Relaxed structures: Zr2S3

In Zr2S3, one Zr atom in 16 (site 2 of 3) was replaced by Sc or Hf. All runs used one cell of 40 atoms, in which the atoms and the lattice relaxed.

Zr2S3 (R-3), relaxed in r2SCAN+SOC:
{"group": "R-3", "cell": {"a": 6.268, "c": 18.604}, "sites": [["S", "18f", 0.0016, 0.3377, 0.2504], ["Zr", "3a", 0, 0, 0], ["Zr", "3b", 0, 0, 0.5], ["Zr", "6c", 0, 0, 0.1687]]}

Sc substituting for Zr (site 2 of 3) in Zr2S3 (R-3), 1 in 16, relaxed in r2SCAN:
{"group": "R-3", "cell": {"a": 12.576, "c": 18.533}, "sites": [["S", "18f", 0.0011, 0.6691, 0.7496], ["S", "18f", 0.0012, 0.1688, 0.749], ["S", "18f", 0.0025, 0.168, 0.4187], ["S", "18f", 0.0032, 0.8357, 0.9176], ["Sc", "3b", 0, 0, 0.5], ["Zr", "3a", 0, 0, 0], ["Zr", "6c", 0, 0, 0.169], ["Zr", "9d", 0, 0.5, 0.5], ["Zr", "9e", 0, 0.5, 0], ["Zr", "18f", 0.0048, 0.5019, 0.8311]]}

Sc substituting for Zr (site 2 of 3) in Zr2S3 (R-3), 1 in 16, relaxed in PBEsol:
{"group": "R-3", "cell": {"a": 12.304, "c": 18.572}, "sites": [["S", "18f", 0.0001, 0.3352, 0.5849], ["S", "18f", 0.0012, 0.1671, 0.4177], ["S", "18f", 0.0021, 0.1681, 0.7478], ["S", "18f", 0.0029, 0.8342, 0.9188], ["Sc", "3b", 0, 0, 0.5], ["Zr", "3a", 0, 0, 0], ["Zr", "6c", 0, 0, 0.1683], ["Zr", "9d", 0, 0.5, 0.5], ["Zr", "9e", 0, 0.5, 0], ["Zr", "18f", 0.0053, 0.5022, 0.8315]]}

Sc substituting for Zr (site 2 of 3) in Zr2S3 (R-3), 1 in 16, relaxed in r2SCAN+SOC:
{"group": "R-3", "cell": {"a": 12.573, "c": 18.539}, "sites": [["S", "18f", 0.0012, 0.1688, 0.749], ["S", "18f", 0.0012, 0.6691, 0.7495], ["S", "18f", 0.0025, 0.168, 0.4187], ["S", "18f", 0.0032, 0.8356, 0.9176], ["Sc", "3b", 0, 0, 0.5], ["Zr", "3a", 0, 0, 0], ["Zr", "6c", 0, 0, 0.1689], ["Zr", "9d", 0, 0.5, 0.5], ["Zr", "9e", 0, 0.5, 0], ["Zr", "18f", 0.0048, 0.5018, 0.8312]]}

Hf substituting for Zr (site 2 of 3) in Zr2S3 (R-3), 1 in 16, relaxed in r2SCAN:
{"group": "R-3", "cell": {"a": 12.54, "c": 18.557}, "sites": [["Hf", "3b", 0, 0, 0.5], ["S", "18f", 0.001, 0.6688, 0.7494], ["S", "18f", 0.0012, 0.1688, 0.749], ["S", "18f", 0.0018, 0.1646, 0.4178], ["S", "18f", 0.0027, 0.8348, 0.9174], ["Zr", "3a", 0, 0, 0], ["Zr", "6c", 0, 0, 0.1687], ["Zr", "9d", 0, 0.5, 0.5], ["Zr", "9e", 0, 0.5, 0], ["Zr", "18f", 0.0028, 0.5011, 0.8314]]}

Hf substituting for Zr (site 2 of 3) in Zr2S3 (R-3), 1 in 16, relaxed in PBEsol:
{"group": "R-3", "cell": {"a": 12.26, "c": 18.618}, "sites": [["Hf", "3b", 0, 0, 0.5], ["S", "18f", 0.0003, 0.3352, 0.5851], ["S", "18f", 0.0003, 0.164, 0.4164], ["S", "18f", 0.002, 0.8333, 0.9186], ["S", "18f", 0.0021, 0.1682, 0.748], ["Zr", "3a", 0, 0, 0], ["Zr", "6c", 0, 0, 0.1682], ["Zr", "9d", 0, 0.5, 0.5], ["Zr", "9e", 0, 0.5, 0], ["Zr", "18f", 0.0024, 0.501, 0.8318]]}

Hf substituting for Zr (site 2 of 3) in Zr2S3 (R-3), 1 in 16, relaxed in r2SCAN+SOC:
{"group": "R-3", "cell": {"a": 12.534, "c": 18.568}, "sites": [["Hf", "3b", 0, 0, 0.5], ["S", "18f", 0.001, 0.6688, 0.7493], ["S", "18f", 0.0012, 0.1688, 0.749], ["S", "18f", 0.0018, 0.1645, 0.4178], ["S", "18f", 0.0026, 0.8348, 0.9175], ["Zr", "3a", 0, 0, 0], ["Zr", "6c", 0, 0, 0.1687], ["Zr", "9d", 0, 0.5, 0.5], ["Zr", "9e", 0, 0.5, 0], ["Zr", "18f", 0.0029, 0.5012, 0.8314]]}
